Relaxed crystal structures

PuSc4 (Amm2), relaxed in PBE:
{"group": "Amm2", "cell": {"a": 5.257, "b": 3.301, "c": 28.674}, "sites": [["Pu", "2a", 0, 0, 0], ["Pu", "2a", 0, 0, 0.1989], ["Sc", "2a", 0, 0, 0.3987], ["Sc", "2a", 0, 0, 0.5993], ["Sc", "2a", 0, 0, 0.7993], ["Sc", "2b", 0.5, 0, 0.065], ["Sc", "2b", 0.5, 0, 0.2651], ["Sc", "2b", 0.5, 0, 0.4655], ["Sc", "2b", 0.5, 0, 0.6654], ["Sc", "2b", 0.5, 0, 0.8643]]}
